Relaxed structures: Fddd TiGe2(010) on Pmmn Cu3Al(100)

2 cells of TiGe2(010) on 2 of Cu3Al(100), with [100] along [010]; the film is strained by +2.9% and +1.6% in the plane and −0.9% along its normal. The learned potential PET-MAD placed the film on the substrate, for up to three pairs of terminations. DFT then relaxed up to 6 Å on each side of the interface, with the rest of the substrate held and the rest of the film rigid, and the same atoms of each slab alone.

The interface (12 Al, 36 Cu, 24 Ge and 12 Ti atoms), relaxed in r2SCAN+rVV10:
84
Lattice="0 5.0961 0 -8.9964 0 0 0 0 38.4" pbc="T T F"
Al -5.239 2.546 7.274
Al -0.741 2.546 7.274
Cu -7.488 1.272 7.366
Cu -2.99 1.272 7.366
Cu -7.492 3.82 7.367
Cu -2.994 3.82 7.367
Cu -5.243 5.094 7.366
Cu -0.745 5.094 7.366
Al -8.262 0 9.43
Al -3.764 0 9.43
Cu -6.018 1.283 9.44
Cu -1.52 1.283 9.44
Cu -8.276 2.546 9.444
Cu -3.778 2.546 9.444
Cu -6.02 3.812 9.438
Cu -1.522 3.812 9.438
Cu -7.493 1.27 11.51
Cu -2.995 1.27 11.51
Al -5.253 2.549 11.512
Al -0.755 2.549 11.512
Cu -7.493 3.824 11.51
Cu -2.994 3.824 11.51
Cu -5.249 5.095 11.507
Cu -0.75 5.095 11.507
Al -8.258 0.002 13.596
Cu -6.024 1.29 13.584
Cu -1.53 1.292 13.583
Cu -8.254 2.545 13.596
Cu -3.756 2.551 13.59
Cu -6.024 3.829 13.589
Cu -1.531 3.82 13.588
Al -3.765 5.094 13.604
Cu -0.785 5.093 15.614
Cu -5.254 0.023 15.666
Cu -7.466 1.266 15.694
Cu -2.986 1.264 15.685
Al -5.248 2.543 15.655
Al -0.725 2.568 15.688
Cu -7.485 3.797 15.686
Cu -2.981 3.819 15.706
Al -8.342 0 17.602
Cu -1.449 1.271 17.693
Cu -3.819 2.533 17.713
Cu -5.948 3.844 17.692
Al -3.771 0.002 17.816
Cu -6.015 1.326 17.891
Cu -8.233 2.539 17.927
Cu -1.531 3.835 17.884
Ge -2.493 2.087 19.618
Ge -7.049 4.524 19.646
Ti -0.309 0.695 20.18
Ti -4.811 3.26 20.167
Ge -7.079 1.992 20.646
Ge -2.584 4.582 20.732
Ge -4.838 0.739 21.475
Ge -0.321 3.262 21.48
Ti -2.581 1.996 22.229
Ti -7.073 4.548 22.246
Ge -0.322 0.729 22.937
Ge -4.828 3.274 22.933
Ge -2.576 4.545 23.645
Ge -7.074 2 23.651
Ti -4.827 0.723 24.298
Ti -0.326 3.272 24.3
Ge -2.578 1.999 25.056
Ge -7.076 4.547 25.056
Ge -0.33 0.725 25.775
Ge -4.828 3.273 25.775
Ti -7.079 2.001 26.519
Ti -2.581 4.549 26.519
Ge -4.83 0.724 27.252
Ge -0.332 3.272 27.252
Ge -2.582 2 27.821
Ge -7.08 4.548 27.821
Ti -0.334 0.724 28.512
Ti -4.833 3.272 28.512
Ge -7.077 1.992 29.483
Ge -2.579 4.54 29.483
Ge -4.823 0.727 30.06
Ge -0.325 3.275 30.06
Ti -2.562 1.991 30.528
Ti -7.06 4.539 30.528
Ge -0.308 0.718 31.217
Ge -4.806 3.266 31.217

The strained slab of Fddd TiGe2(010) alone (24 Ge and 12 Ti atoms), relaxed in r2SCAN+rVV10:
36
Lattice="0 5.0961 0 -8.9964 0 0 0 0 25.6" pbc="T T F"
Ge -2.406 2.11 6.906
Ge -6.904 4.657 6.906
Ti -0.249 0.724 7.606
Ti -4.748 3.272 7.606
Ge -7.063 2.098 8.011
Ge -2.565 4.646 8.012
Ge -4.846 0.747 8.71
Ge -0.347 3.295 8.71
Ti -2.563 2.001 9.655
Ti -7.061 4.549 9.655
Ge -0.303 0.744 10.317
Ge -4.801 3.292 10.317
Ge -7.059 2.017 10.982
Ge -2.561 4.565 10.982
Ti -4.817 0.74 11.634
Ti -0.319 3.288 11.633
Ge -2.565 2.014 12.441
Ge -7.063 4.562 12.441
Ge -0.318 0.74 13.159
Ge -4.816 3.288 13.159
Ti -7.066 2.016 13.903
Ti -2.568 4.564 13.903
Ge -4.818 0.739 14.637
Ge -0.32 3.288 14.637
Ge -2.569 2.015 15.206
Ge -7.068 4.563 15.206
Ti -0.322 0.74 15.897
Ti -4.82 3.288 15.897
Ge -7.065 2.007 16.868
Ge -2.567 4.555 16.868
Ge -4.81 0.742 17.445
Ge -0.312 3.291 17.445
Ti -2.549 2.006 17.913
Ti -7.047 4.554 17.913
Ge -0.296 0.734 18.602
Ge -4.794 3.282 18.602
